Relaxed surfaces of VIn3O6 (Ia-3)

Miller indices refer to the conventional cell with roughly a = 9.9 Å. A slab's termination, or an adsorbate's site, needn't be the most stable one. Unless it was free, the lattice is the bulk crystal's, which may come from another functional.

A (111) slab (48 In, 96 O and 16 V atoms), relaxed in r2SCAN+U:
160
Lattice="14.12 0 0 7.06 12.2283 0 0 0 25.2236" pbc="T T F"
O 5.141 5.232 6.045
O 16.083 5.155 6.042
O 17.61 7.942 6.053
O 3.762 2.091 6.339
O 14.063 7.926 6.336
O 6.9 8.317 6.329
O 10.8 8.13 6.495
O 8.705 11.039 6.483
O 12.279 11.397 6.485
O 6.801 1.84 6.578
O 12.326 5.422 6.589
O 19.72 11.075 6.582
In 3.334 0.096 6.8
In 8.837 8.946 6.807
In 12.55 9.291 6.808
In 2.087 3.257 6.943
V 3.534 6.111 6.886
In 6.729 6.287 6.941
In 15.905 8.791 6.952
In 5.303 3.347 7.073
In 14.378 5.963 7.075
In 19.165 9.024 7.077
V 6.929 0.02 7.186
V 10.681 6.221 7.191
V 7.11 12.099 7.185
In 8.494 2.846 7.342
In 12.347 3.453 7.349
In 18.003 12.041 7.345
O 9.054 0.729 7.458
O 1.474 1.24 7.512
O 12.493 1.358 7.456
O 10.233 4.024 7.457
O 8.78 6.769 7.521
O 14.464 10.329 7.525
O 14.386 3.884 7.887
O 7.101 4.396 7.869
O 17.362 10.058 7.872
O 3.576 4.324 8.07
O 5.069 7.048 8.077
O 16.076 6.963 8.08
O 8.991 9.313 8.915
O 12.151 9.251 8.917
O 10.624 11.976 8.905
O 6.833 0.225 9.106
O 10.901 6.198 9.112
O 6.978 11.919 9.106
O 5.589 2.8 9.375
O 13.762 5.998 9.405
O 19.502 9.544 9.394
O 8.621 2.789 9.495
O 12.227 3.369 9.501
O 17.987 12.183 9.498
In 8.886 0.699 9.745
In 1.778 0.763 9.693
In 12.601 1.231 9.749
In 10.283 4.184 9.746
In 9.034 7.273 9.702
In 13.893 10.305 9.708
V 7.013 4.062 9.932
V 14.136 4.118 9.944
V 10.59 10.189 9.897
V 17.687 10.155 9.938
In 5.042 0.897 10.119
In 3.82 3.935 10.099
In 15.636 6.942 10.115
In 5.256 7.442 10.111
In 12.376 7.41 10.132
In 7.291 10.037 10.135
O 15.981 4.763 10.425
O 5.521 5.32 10.413
O 17.325 8.248 10.403
O 14.443 2.136 10.465
O 8.571 5.328 10.454
O 15.811 10.875 10.455
O 3.218 1.908 10.709
O 7.325 7.937 10.772
O 14.171 8.49 10.775
O 10.564 8.367 10.889
O 9.019 11.127 10.9
O 12.186 11.084 10.899
O 8.994 1.139 11.836
O 12.157 1.113 11.841
O 10.607 3.867 11.837
O 7.009 3.735 12.016
O 13.855 4.292 12.026
O 17.97 10.315 12.024
O 5.369 1.35 12.277
O 3.852 3.992 12.294
O 12.58 6.9 12.295
O 15.718 6.875 12.282
O 5.155 7.401 12.279
O 6.742 10.111 12.297
In 13.887 2.207 12.621
In 8.793 4.811 12.614
In 15.92 4.782 12.624
In 5.543 5.277 12.62
In 17.364 8.272 12.619
In 16.144 11.326 12.614
V 10.586 2.039 12.845
V 3.498 2.074 12.799
V 7.053 8.116 12.797
V 14.152 8.17 12.797
In 7.288 1.918 13.039
In 12.131 4.954 13.044
In 10.885 8.048 12.991
In 8.581 11.016 12.997
In 12.286 11.533 12.992
In 19.398 11.473 13.047
O 8.984 8.899 13.246
O 12.508 9.457 13.246
O 3.193 0.061 13.251
O 7.395 6.232 13.31
O 15.611 9.405 13.309
O 1.697 2.683 13.351
O 14.196 0.326 13.646
O 10.263 6.031 13.64
O 14.345 11.994 13.632
O 10.554 0.242 13.836
O 12.16 2.916 13.836
O 9.046 2.963 13.832
O 16.12 5.184 14.661
O 5.095 5.261 14.666
O 17.599 7.898 14.668
O 14.053 7.81 14.779
O 6.785 8.378 14.78
O 3.826 2.178 14.867
O 6.718 1.888 15.223
O 12.383 5.466 15.236
O 19.709 10.995 15.239
O 10.941 8.192 15.318
O 8.683 10.885 15.302
O 12.128 11.504 15.3
In 3.181 0.195 15.406
In 8.834 8.794 15.383
In 12.668 9.377 15.382
V 14.244 12.2 15.548
V 14.07 0.14 15.565
V 10.488 6.019 15.555
In 6.793 6.263 15.646
In 15.878 8.875 15.641
In 2.016 3.207 15.658
In 5.276 3.437 15.792
In 14.44 5.935 15.772
V 17.643 6.117 15.841
In 19.088 8.982 15.774
In 8.632 2.929 15.938
In 12.326 3.285 15.941
In 17.844 12.135 15.941
O 8.817 6.82 16.125
O 14.383 10.354 16.122
O 1.465 1.163 16.167
O 8.898 0.823 16.264
O 12.472 1.193 16.266
O 10.368 4.105 16.263
O 14.274 3.908 16.388
O 7.118 4.301 16.395
O 17.411 10.138 16.383
O 3.567 4.299 16.686
O 16.003 7.008 16.675
O 5.114 7.093 16.677

A (111) slab with H added as an adsorbate (1 H, 48 In, 96 O and 16 V atoms, net moment 1 μB), relaxed in r2SCAN+U with the first 46 atoms held:
161
Lattice="14.12 0 0 7.06 12.2283 0 0 0 25.2236" pbc="T T F"
O 5.141 5.232 6.045
O 16.083 5.155 6.042
O 17.61 7.942 6.053
O 3.762 2.091 6.339
O 14.063 7.926 6.336
O 6.9 8.317 6.329
O 10.8 8.13 6.495
O 8.705 11.039 6.483
O 12.279 11.397 6.485
O 6.801 1.84 6.578
O 12.326 5.422 6.589
O 19.72 11.075 6.582
In 3.334 0.096 6.8
In 8.837 8.946 6.807
In 12.55 9.291 6.808
In 2.087 3.257 6.943
V 3.534 6.111 6.886
In 6.729 6.287 6.941
In 15.905 8.791 6.952
In 5.303 3.347 7.073
In 14.378 5.963 7.075
In 19.165 9.024 7.077
V 6.929 0.02 7.186
V 10.681 6.221 7.191
V 7.11 12.099 7.185
In 8.494 2.846 7.342
In 12.347 3.453 7.349
In 18.003 12.041 7.345
O 9.054 0.729 7.458
O 1.474 1.24 7.512
O 12.493 1.358 7.456
O 10.233 4.024 7.457
O 8.78 6.769 7.521
O 14.464 10.329 7.525
O 14.386 3.884 7.887
O 7.101 4.396 7.869
O 17.362 10.058 7.872
O 3.576 4.324 8.07
O 5.069 7.048 8.077
O 16.076 6.963 8.08
O 8.991 9.313 8.915
O 12.151 9.251 8.917
O 10.624 11.976 8.905
O 6.833 0.225 9.106
O 10.901 6.198 9.112
O 6.978 11.919 9.106
O 5.587 2.799 9.376
O 13.764 5.993 9.406
O 19.504 9.539 9.401
O 8.619 2.791 9.495
O 12.232 3.366 9.501
O 17.991 12.179 9.496
In 8.89 0.703 9.744
In 1.776 0.763 9.693
In 10.284 4.186 9.743
In 9.035 7.274 9.701
In 13.89 10.308 9.709
In 12.598 1.23 9.753
V 7.017 4.059 9.931
V 14.135 4.114 9.948
V 10.59 10.191 9.902
V 17.682 10.158 9.934
In 5.04 0.895 10.125
In 3.822 3.93 10.099
In 15.642 6.935 10.114
In 5.258 7.437 10.113
In 12.376 7.411 10.119
In 7.29 10.039 10.137
O 15.981 4.756 10.428
O 5.521 5.317 10.421
O 8.559 5.334 10.447
O 17.331 8.241 10.398
O 14.437 2.128 10.481
O 15.806 10.881 10.455
O 3.209 1.91 10.709
O 7.326 7.94 10.782
O 14.18 8.485 10.765
O 10.564 8.37 10.886
O 9.007 11.132 10.907
O 12.18 11.077 10.906
O 9.063 1.155 11.827
O 10.622 3.916 11.82
O 12.145 1.101 11.852
O 7.026 3.726 12.022
O 13.865 4.283 12.042
O 17.953 10.315 12.012
O 5.344 1.361 12.266
O 3.855 3.984 12.302
O 12.581 6.898 12.273
O 15.737 6.872 12.289
O 5.156 7.395 12.293
O 6.734 10.11 12.319
In 13.886 2.198 12.634
In 8.807 4.818 12.609
In 15.929 4.771 12.624
In 5.55 5.266 12.623
In 17.375 8.282 12.604
In 16.117 11.334 12.617
V 3.508 2.061 12.8
V 10.583 2.05 12.838
V 7.065 8.113 12.793
V 14.141 8.151 12.775
In 12.127 4.959 13.03
In 10.895 8.057 12.987
In 8.582 11.017 13.003
In 12.324 11.535 13.008
In 19.377 11.466 13.042
In 7.292 1.912 13.054
O 8.991 8.905 13.248
O 3.2 0.049 13.267
O 7.397 6.227 13.319
O 12.522 9.448 13.259
O 15.604 9.391 13.307
O 1.696 2.67 13.368
O 10.266 6.049 13.646
O 14.351 12.034 13.58
O 14.161 0.308 13.685
O 12.143 2.914 13.836
O 9.113 2.981 13.829
O 10.548 0.188 13.86
O 16.157 5.186 14.659
O 5.086 5.297 14.674
O 14.036 7.749 14.731
O 17.635 8.062 14.701
O 6.821 8.375 14.785
O 3.836 2.168 14.88
O 6.748 1.967 15.168
O 12.392 5.454 15.225
O 10.948 8.171 15.316
O 8.668 10.885 15.318
O 19.618 10.986 15.338
O 12.139 11.485 15.328
In 3.201 0.178 15.418
In 8.866 8.796 15.39
In 12.673 9.359 15.409
In 15.816 8.827 15.526
V 14.089 0.13 15.598
V 10.495 6.028 15.557
In 6.819 6.263 15.645
In 2.039 3.201 15.655
In 14.45 5.912 15.748
V 14.234 12.198 15.652
In 5.296 3.443 15.783
In 19.178 8.975 15.804
In 10.807 0.049 15.94
In 8.631 2.955 15.937
In 12.332 3.315 15.938
V 3.537 6.121 15.854
O 8.828 6.824 16.143
O 1.47 1.152 16.168
O 14.42 10.229 16.177
O 12.523 1.233 16.295
O 10.376 4.125 16.284
O 8.95 0.871 16.363
O 14.297 3.905 16.385
O 7.118 4.331 16.426
O 16.026 7.014 16.637
O 17.384 10.188 16.647
O 3.584 4.307 16.694
O 5.13 7.112 16.706
H 17.045 10.139 17.549

A (111) slab with H added as an adsorbate (1 H, 48 In, 96 O and 16 V atoms, net moment 0.3 μB), relaxed in r2SCAN+U with the first 46 atoms held:
161
Lattice="14.12 0 0 7.06 12.2283 0 0 0 25.2236" pbc="T T F"
O 5.141 5.232 6.045
O 16.083 5.155 6.042
O 17.61 7.942 6.053
O 3.762 2.091 6.339
O 14.063 7.926 6.336
O 6.9 8.317 6.329
O 10.8 8.13 6.495
O 8.705 11.039 6.483
O 12.279 11.397 6.485
O 6.801 1.84 6.578
O 12.326 5.422 6.589
O 19.72 11.075 6.582
In 3.334 0.096 6.8
In 8.837 8.946 6.807
In 12.55 9.291 6.808
In 2.087 3.257 6.943
V 3.534 6.111 6.886
In 6.729 6.287 6.941
In 15.905 8.791 6.952
In 5.303 3.347 7.073
In 14.378 5.963 7.075
In 19.165 9.024 7.077
V 6.929 0.02 7.186
V 10.681 6.221 7.191
V 7.11 12.099 7.185
In 8.494 2.846 7.342
In 12.347 3.453 7.349
In 18.003 12.041 7.345
O 9.054 0.729 7.458
O 1.474 1.24 7.512
O 12.493 1.358 7.456
O 10.233 4.024 7.457
O 8.78 6.769 7.521
O 14.464 10.329 7.525
O 14.386 3.884 7.887
O 7.101 4.396 7.869
O 17.362 10.058 7.872
O 3.576 4.324 8.07
O 5.069 7.048 8.077
O 16.076 6.963 8.08
O 8.991 9.313 8.915
O 12.151 9.251 8.917
O 10.624 11.976 8.905
O 6.833 0.225 9.106
O 10.901 6.198 9.112
O 6.978 11.919 9.106
O 5.587 2.801 9.381
O 13.766 5.996 9.414
O 19.505 9.54 9.402
O 8.618 2.791 9.5
O 12.233 3.37 9.505
O 17.988 12.18 9.501
In 8.887 0.702 9.739
In 1.778 0.765 9.693
In 12.601 1.231 9.749
In 10.284 4.184 9.742
In 9.035 7.272 9.699
In 13.892 10.306 9.702
V 7.015 4.062 9.931
V 14.135 4.114 9.948
V 10.588 10.189 9.896
V 17.689 10.157 9.929
In 5.042 0.895 10.119
In 3.82 3.932 10.099
In 15.643 6.937 10.114
In 5.26 7.438 10.111
In 12.374 7.41 10.121
In 7.293 10.04 10.137
O 15.983 4.761 10.434
O 5.518 5.319 10.421
O 17.331 8.242 10.4
O 14.441 2.132 10.481
O 8.566 5.331 10.455
O 15.809 10.877 10.455
O 3.218 1.906 10.723
O 7.327 7.938 10.786
O 14.177 8.489 10.777
O 10.564 8.367 10.888
O 9.015 11.131 10.91
O 12.184 11.081 10.901
O 9.016 1.143 11.841
O 10.611 3.886 11.833
O 12.147 1.106 11.851
O 7.013 3.736 12.023
O 13.862 4.286 12.042
O 17.966 10.315 12.012
O 5.371 1.349 12.285
O 3.854 3.985 12.306
O 12.582 6.899 12.288
O 15.732 6.882 12.295
O 5.158 7.397 12.294
O 6.74 10.108 12.318
In 13.888 2.199 12.634
In 8.801 4.816 12.611
In 15.924 4.78 12.628
In 5.544 5.272 12.623
In 17.379 8.281 12.605
In 16.14 11.326 12.599
V 10.588 2.044 12.84
V 3.502 2.072 12.808
V 7.068 8.114 12.793
V 14.138 8.16 12.772
In 7.293 1.921 13.039
In 12.128 4.954 13.038
In 10.886 8.049 12.986
In 8.584 11.017 13.007
In 12.288 11.528 12.99
In 19.389 11.467 13.041
O 3.196 0.063 13.276
O 7.395 6.224 13.325
O 8.992 8.903 13.26
O 15.614 9.403 13.317
O 12.515 9.453 13.254
O 1.696 2.681 13.375
O 10.266 6.037 13.65
O 14.352 11.994 13.634
O 14.166 0.31 13.688
O 12.145 2.909 13.845
O 9.062 2.964 13.838
O 10.549 0.204 13.856
O 16.148 5.205 14.666
O 5.083 5.283 14.678
O 17.641 8.057 14.701
O 14.04 7.793 14.766
O 6.825 8.367 14.787
O 3.832 2.181 14.889
O 6.737 1.882 15.238
O 12.393 5.461 15.234
O 10.952 8.18 15.327
O 8.673 10.892 15.323
O 19.617 10.983 15.325
O 12.161 11.506 15.312
In 3.198 0.188 15.433
In 8.865 8.797 15.406
In 12.665 9.381 15.395
In 15.832 8.844 15.531
V 14.246 12.202 15.545
V 14.093 0.131 15.601
V 10.496 6.025 15.561
In 6.822 6.251 15.634
In 2.027 3.215 15.661
In 5.276 3.443 15.801
In 14.449 5.933 15.768
In 19.188 8.967 15.804
In 10.821 0.037 15.94
In 8.642 2.939 15.944
In 12.342 3.315 15.947
V 3.538 6.127 15.857
O 8.83 6.811 16.145
O 14.436 10.341 16.112
O 1.46 1.167 16.173
O 8.915 0.821 16.307
O 12.524 1.23 16.307
O 10.375 4.11 16.285
O 14.296 3.926 16.407
O 7.114 4.298 16.402
O 3.57 4.321 16.706
O 16.026 7.039 16.652
O 5.132 7.095 16.701
O 17.386 10.175 16.654
H 17.075 10.137 17.568

A (111) slab with H added as an adsorbate (1 H, 48 In, 96 O and 16 V atoms, net moment 0.1 μB), relaxed in r2SCAN+U with the first 46 atoms held:
161
Lattice="14.12 0 0 7.06 12.2283 0 0 0 25.2236" pbc="T T F"
O 5.141 5.232 6.045
O 16.083 5.155 6.042
O 17.61 7.942 6.053
O 3.762 2.091 6.339
O 14.063 7.926 6.336
O 6.9 8.317 6.329
O 10.8 8.13 6.495
O 8.705 11.039 6.483
O 12.279 11.397 6.485
O 6.801 1.84 6.578
O 12.326 5.422 6.589
O 19.72 11.075 6.582
In 3.334 0.096 6.8
In 8.837 8.946 6.807
In 12.55 9.291 6.808
In 2.087 3.257 6.943
V 3.534 6.111 6.886
In 6.729 6.287 6.941
In 15.905 8.791 6.952
In 5.303 3.347 7.073
In 14.378 5.963 7.075
In 19.165 9.024 7.077
V 6.929 0.02 7.186
V 10.681 6.221 7.191
V 7.11 12.099 7.185
In 8.494 2.846 7.342
In 12.347 3.453 7.349
In 18.003 12.041 7.345
O 9.054 0.729 7.458
O 1.474 1.24 7.512
O 12.493 1.358 7.456
O 10.233 4.024 7.457
O 8.78 6.769 7.521
O 14.464 10.329 7.525
O 14.386 3.884 7.887
O 7.101 4.396 7.869
O 17.362 10.058 7.872
O 3.576 4.324 8.07
O 5.069 7.048 8.077
O 16.076 6.963 8.08
O 8.991 9.313 8.915
O 12.151 9.251 8.917
O 10.624 11.976 8.905
O 6.833 0.225 9.106
O 10.901 6.198 9.112
O 6.978 11.919 9.106
O 5.59 2.803 9.381
O 13.762 5.992 9.418
O 19.502 9.542 9.397
O 8.619 2.789 9.504
O 12.232 3.38 9.503
O 17.995 12.178 9.505
In 8.892 0.7 9.746
In 1.779 0.764 9.698
In 12.611 1.248 9.714
In 10.282 4.188 9.747
In 9.036 7.274 9.702
In 13.894 10.303 9.703
V 7.012 4.065 9.933
V 17.676 10.14 9.924
V 10.59 10.191 9.9
V 14.135 4.113 9.955
In 5.043 0.896 10.114
In 3.815 3.931 10.098
In 15.639 6.935 10.117
In 5.26 7.439 10.109
In 12.375 7.411 10.133
In 7.301 10.037 10.122
O 15.975 4.751 10.436
O 5.513 5.316 10.422
O 17.327 8.235 10.407
O 14.443 2.128 10.49
O 8.561 5.335 10.459
O 15.807 10.881 10.459
O 3.222 1.906 10.715
O 7.329 7.943 10.788
O 14.179 8.488 10.781
O 10.563 8.37 10.895
O 9.014 11.135 10.92
O 12.185 11.079 10.898
O 12.147 1.161 11.805
O 10.603 3.901 11.842
O 9.027 1.138 11.857
O 7.011 3.749 12.029
O 17.947 10.292 11.993
O 13.857 4.272 12.055
O 5.37 1.348 12.278
O 3.837 3.981 12.308
O 12.582 6.908 12.302
O 15.726 6.865 12.292
O 5.164 7.396 12.279
O 6.732 10.134 12.283
In 8.792 4.836 12.619
In 15.911 4.767 12.634
In 5.533 5.274 12.625
In 17.382 8.247 12.634
In 16.136 11.311 12.617
In 13.88 2.185 12.664
V 3.502 2.066 12.802
V 10.579 2.067 12.846
V 7.049 8.127 12.799
V 14.153 8.156 12.794
In 19.369 11.532 12.836
In 7.287 1.928 13.038
In 12.131 4.965 13.048
In 10.879 8.067 13
In 8.567 11.032 13.027
In 12.292 11.523 12.982
O 3.199 0.065 13.268
O 7.385 6.251 13.347
O 8.972 8.911 13.267
O 15.636 9.388 13.325
O 12.522 9.454 13.258
O 1.679 2.628 13.384
O 14.354 11.999 13.632
O 10.262 6.049 13.654
O 10.615 0.187 13.849
O 14.024 0.22 13.819
O 12.134 2.911 13.844
O 9.058 2.976 13.842
O 16.115 5.168 14.671
O 5.089 5.265 14.671
O 17.665 7.891 14.696
O 14.075 7.804 14.776
O 6.763 8.476 14.765
O 3.827 2.188 14.876
O 6.708 1.906 15.201
O 12.39 5.465 15.24
O 10.949 8.198 15.332
O 8.757 10.914 15.299
O 12.185 11.503 15.308
In 3.25 0.199 15.43
In 8.835 8.823 15.416
In 12.7 9.364 15.397
V 14.214 12.21 15.544
V 10.501 6.043 15.561
In 6.809 6.254 15.636
In 15.934 8.895 15.576
In 2.018 3.202 15.674
V 0.074 0.085 15.768
In 5.271 3.442 15.804
In 14.447 5.939 15.779
V 3.526 6.106 15.848
In 8.618 2.975 15.945
In 12.323 3.277 15.946
In 19.169 8.924 15.91
In 10.686 0.062 15.96
O 8.811 6.832 16.115
O 14.453 10.363 16.094
O 17.575 10.241 16.172
O 8.831 0.879 16.327
O 1.531 1.148 16.258
O 12.465 1.135 16.276
O 10.375 4.11 16.282
O 14.268 3.895 16.396
O 7.101 4.308 16.425
O 6.301 10.725 16.648
O 3.559 4.3 16.701
O 5.154 7.035 16.734
O 16.033 7.034 16.656
H 19.932 11.045 17.416

A (111) slab with H added as an adsorbate (1 H, 48 In, 96 O and 16 V atoms, net moment 0.4 μB), relaxed in r2SCAN+U with the first 46 atoms held:
161
Lattice="14.12 0 0 7.06 12.2283 0 0 0 25.2236" pbc="T T F"
O 5.141 5.232 6.045
O 16.083 5.155 6.042
O 17.61 7.942 6.053
O 3.762 2.091 6.339
O 14.063 7.926 6.336
O 6.9 8.317 6.329
O 10.8 8.13 6.495
O 8.705 11.039 6.483
O 12.279 11.397 6.485
O 6.801 1.84 6.578
O 12.326 5.422 6.589
O 19.72 11.075 6.582
In 3.334 0.096 6.8
In 8.837 8.946 6.807
In 12.55 9.291 6.808
In 2.087 3.257 6.943
V 3.534 6.111 6.886
In 6.729 6.287 6.941
In 15.905 8.791 6.952
In 5.303 3.347 7.073
In 14.378 5.963 7.075
In 19.165 9.024 7.077
V 6.929 0.02 7.186
V 10.681 6.221 7.191
V 7.11 12.099 7.185
In 8.494 2.846 7.342
In 12.347 3.453 7.349
In 18.003 12.041 7.345
O 9.054 0.729 7.458
O 1.474 1.24 7.512
O 12.493 1.358 7.456
O 10.233 4.024 7.457
O 8.78 6.769 7.521
O 14.464 10.329 7.525
O 14.386 3.884 7.887
O 7.101 4.396 7.869
O 17.362 10.058 7.872
O 3.576 4.324 8.07
O 5.069 7.048 8.077
O 16.076 6.963 8.08
O 8.991 9.313 8.915
O 12.151 9.251 8.917
O 10.624 11.976 8.905
O 6.833 0.225 9.106
O 10.901 6.198 9.112
O 6.978 11.919 9.106
O 5.588 2.8 9.379
O 13.762 5.996 9.408
O 19.501 9.541 9.398
O 8.62 2.79 9.502
O 12.229 3.371 9.506
O 17.989 12.18 9.503
In 8.888 0.701 9.745
In 1.778 0.769 9.686
In 12.6 1.231 9.748
In 10.283 4.184 9.746
In 9.034 7.272 9.701
In 13.896 10.305 9.704
V 7.013 4.061 9.933
V 14.134 4.119 9.943
V 10.591 10.189 9.889
V 17.688 10.153 9.937
In 5.043 0.895 10.118
In 3.817 3.932 10.098
In 15.638 6.941 10.114
In 5.256 7.437 10.111
In 12.376 7.413 10.126
In 7.29 10.037 10.128
O 15.976 4.756 10.43
O 5.519 5.316 10.42
O 17.326 8.248 10.408
O 14.441 2.135 10.473
O 8.571 5.329 10.462
O 15.812 10.879 10.459
O 3.218 1.905 10.718
O 7.325 7.941 10.784
O 14.176 8.49 10.778
O 10.561 8.371 10.888
O 9.019 11.131 10.89
O 12.187 11.08 10.899
O 10.612 3.87 11.848
O 9.019 1.139 11.852
O 12.154 1.116 11.857
O 7.01 3.736 12.025
O 13.852 4.287 12.041
O 17.971 10.312 12.031
O 5.369 1.349 12.282
O 3.845 3.986 12.3
O 12.581 6.907 12.291
O 15.721 6.871 12.286
O 5.155 7.396 12.283
O 6.743 10.122 12.309
In 13.89 2.208 12.621
In 8.789 4.817 12.618
In 15.919 4.78 12.627
In 5.537 5.272 12.626
In 17.369 8.265 12.624
In 16.141 11.317 12.609
V 3.502 2.07 12.804
V 7.048 8.116 12.798
V 14.154 8.168 12.793
V 10.584 2.041 12.854
In 7.289 1.919 13.045
In 12.122 4.965 13.022
In 10.885 8.06 12.984
In 8.605 11.011 12.968
In 12.297 11.525 12.987
In 19.398 11.476 13.039
O 3.202 0.054 13.274
O 7.386 6.235 13.33
O 8.98 8.902 13.254
O 15.619 9.399 13.319
O 12.515 9.452 13.258
O 1.693 2.672 13.368
O 10.255 6.044 13.64
O 14.355 11.995 13.636
O 14.197 0.321 13.662
O 9.054 2.966 13.846
O 10.575 0.22 13.874
O 12.158 2.895 13.878
O 16.108 5.172 14.671
O 5.083 5.25 14.673
O 17.607 7.889 14.678
O 14.063 7.809 14.784
O 6.772 8.394 14.784
O 3.822 2.178 14.873
O 6.72 1.884 15.233
O 12.384 5.515 15.217
O 10.925 8.196 15.32
O 8.679 10.893 15.301
O 12.162 11.502 15.305
In 3.227 0.195 15.432
In 8.821 8.793 15.389
In 12.671 9.368 15.398
O 19.705 11.04 15.36
V 0.075 0.016 15.538
V 10.467 6.065 15.551
In 6.786 6.252 15.646
In 15.875 8.852 15.637
V 14.226 12.191 15.552
In 2.004 3.196 15.654
In 5.27 3.431 15.808
In 14.449 5.943 15.781
In 19.094 8.955 15.806
In 8.622 2.933 15.946
In 12.294 3.434 15.916
V 17.64 6.101 15.853
In 17.752 12.045 15.944
O 8.8 6.822 16.138
O 14.405 10.353 16.12
O 1.47 1.136 16.19
O 8.894 0.825 16.301
O 10.342 4.148 16.289
O 14.255 3.905 16.417
O 7.107 4.296 16.415
O 17.41 10.075 16.45
O 12.428 1.262 16.485
O 3.549 4.286 16.697
O 16.012 6.996 16.691
O 5.117 7.066 16.699
H 12.632 1.282 17.43

A (111) slab with H added as an adsorbate (1 H, 48 In, 96 O and 16 V atoms, net moment 1 μB), relaxed in r2SCAN+U with the first 46 atoms held:
161
Lattice="14.12 0 0 7.06 12.2283 0 0 0 25.2236" pbc="T T F"
O 5.141 5.232 6.045
O 16.083 5.155 6.042
O 17.61 7.942 6.053
O 3.762 2.091 6.339
O 14.063 7.926 6.336
O 6.9 8.317 6.329
O 10.8 8.13 6.495
O 8.705 11.039 6.483
O 12.279 11.397 6.485
O 6.801 1.84 6.578
O 12.326 5.422 6.589
O 19.72 11.075 6.582
In 3.334 0.096 6.8
In 8.837 8.946 6.807
In 12.55 9.291 6.808
In 2.087 3.257 6.943
V 3.534 6.111 6.886
In 6.729 6.287 6.941
In 15.905 8.791 6.952
In 5.303 3.347 7.073
In 14.378 5.963 7.075
In 19.165 9.024 7.077
V 6.929 0.02 7.186
V 10.681 6.221 7.191
V 7.11 12.099 7.185
In 8.494 2.846 7.342
In 12.347 3.453 7.349
In 18.003 12.041 7.345
O 9.054 0.729 7.458
O 1.474 1.24 7.512
O 12.493 1.358 7.456
O 10.233 4.024 7.457
O 8.78 6.769 7.521
O 14.464 10.329 7.525
O 14.386 3.884 7.887
O 7.101 4.396 7.869
O 17.362 10.058 7.872
O 3.576 4.324 8.07
O 5.069 7.048 8.077
O 16.076 6.963 8.08
O 8.991 9.313 8.915
O 12.151 9.251 8.917
O 10.624 11.976 8.905
O 6.833 0.225 9.106
O 10.901 6.198 9.112
O 6.978 11.919 9.106
O 5.579 2.795 9.39
O 13.757 5.998 9.403
O 19.504 9.544 9.392
O 8.623 2.791 9.495
O 12.226 3.372 9.501
O 17.988 12.182 9.498
In 8.885 0.698 9.742
In 1.779 0.76 9.702
In 10.286 4.178 9.75
In 9.036 7.269 9.701
In 13.895 10.3 9.703
In 12.598 1.233 9.754
V 7.014 4.061 9.935
V 14.135 4.115 9.946
V 10.587 10.187 9.897
V 17.691 10.157 9.937
In 5.045 0.889 10.124
In 3.82 3.952 10.106
In 15.637 6.939 10.115
In 5.262 7.446 10.109
In 12.376 7.409 10.131
In 7.293 10.036 10.137
O 15.965 4.76 10.406
O 5.546 5.329 10.398
O 17.327 8.251 10.407
O 15.814 10.863 10.444
O 14.442 2.128 10.467
O 8.583 5.32 10.465
O 3.217 1.906 10.765
O 7.331 7.929 10.767
O 14.172 8.486 10.778
O 10.564 8.362 10.889
O 9.024 11.128 10.897
O 12.189 11.077 10.89
O 8.953 1.123 11.822
O 12.115 1.164 11.842
O 10.621 3.852 11.853
O 7.008 3.738 12.027
O 13.854 4.274 12.033
O 17.973 10.336 12.032
O 5.385 1.326 12.285
O 3.837 4.069 12.271
O 12.579 6.896 12.298
O 15.722 6.871 12.285
O 5.161 7.414 12.278
O 6.745 10.087 12.284
In 13.897 2.182 12.643
In 8.787 4.812 12.618
In 15.927 4.78 12.623
In 5.539 5.289 12.613
In 17.37 8.276 12.619
In 16.129 11.323 12.597
V 10.577 2.035 12.844
V 3.509 2.062 12.801
V 7.057 8.13 12.792
V 14.158 8.162 12.795
In 7.287 1.907 13.033
In 12.136 4.946 13.03
In 10.882 8.052 12.986
In 8.569 11.037 13.003
In 12.289 11.514 12.987
In 19.408 11.481 13.059
O 12.519 9.442 13.25
O 1.712 2.699 13.316
O 7.396 6.237 13.322
O 8.987 8.91 13.254
O 15.617 9.4 13.307
O 10.277 12.226 13.276
O 14.159 0.296 13.611
O 10.26 6.026 13.638
O 14.345 11.976 13.649
O 10.505 0.281 13.842
O 9.049 2.945 13.832
O 12.189 2.906 13.894
O 3.907 2.186 14.744
O 16.113 5.159 14.684
O 5.091 5.281 14.664
O 17.595 7.888 14.672
O 14.071 7.8 14.787
O 6.787 8.399 14.786
O 6.736 1.879 15.239
O 12.383 5.515 15.239
O 19.582 11.012 15.211
O 10.945 8.189 15.314
O 8.735 10.881 15.348
O 12.18 11.496 15.321
In 3.253 0.203 15.421
In 8.839 8.805 15.387
In 12.68 9.366 15.384
V 10.477 6.056 15.549
In 6.797 6.277 15.631
V 14.228 12.181 15.554
V 0.087 0.022 15.673
In 2.03 3.191 15.659
In 15.874 8.839 15.653
In 5.3 3.443 15.758
In 14.453 5.928 15.785
V 3.532 6.103 15.845
In 19.083 8.977 15.778
In 8.635 2.918 15.933
In 12.303 3.412 15.923
In 17.736 12.019 15.899
O 8.818 6.839 16.137
O 14.402 10.339 16.122
O 8.897 0.813 16.301
O 1.644 1.21 16.253
O 10.347 4.129 16.282
O 14.255 3.896 16.42
O 7.136 4.311 16.366
O 12.343 1.252 16.531
O 17.382 10.064 16.484
O 3.59 4.264 16.672
O 16.017 6.978 16.697
O 5.122 7.088 16.682
H 12.475 1.248 17.487
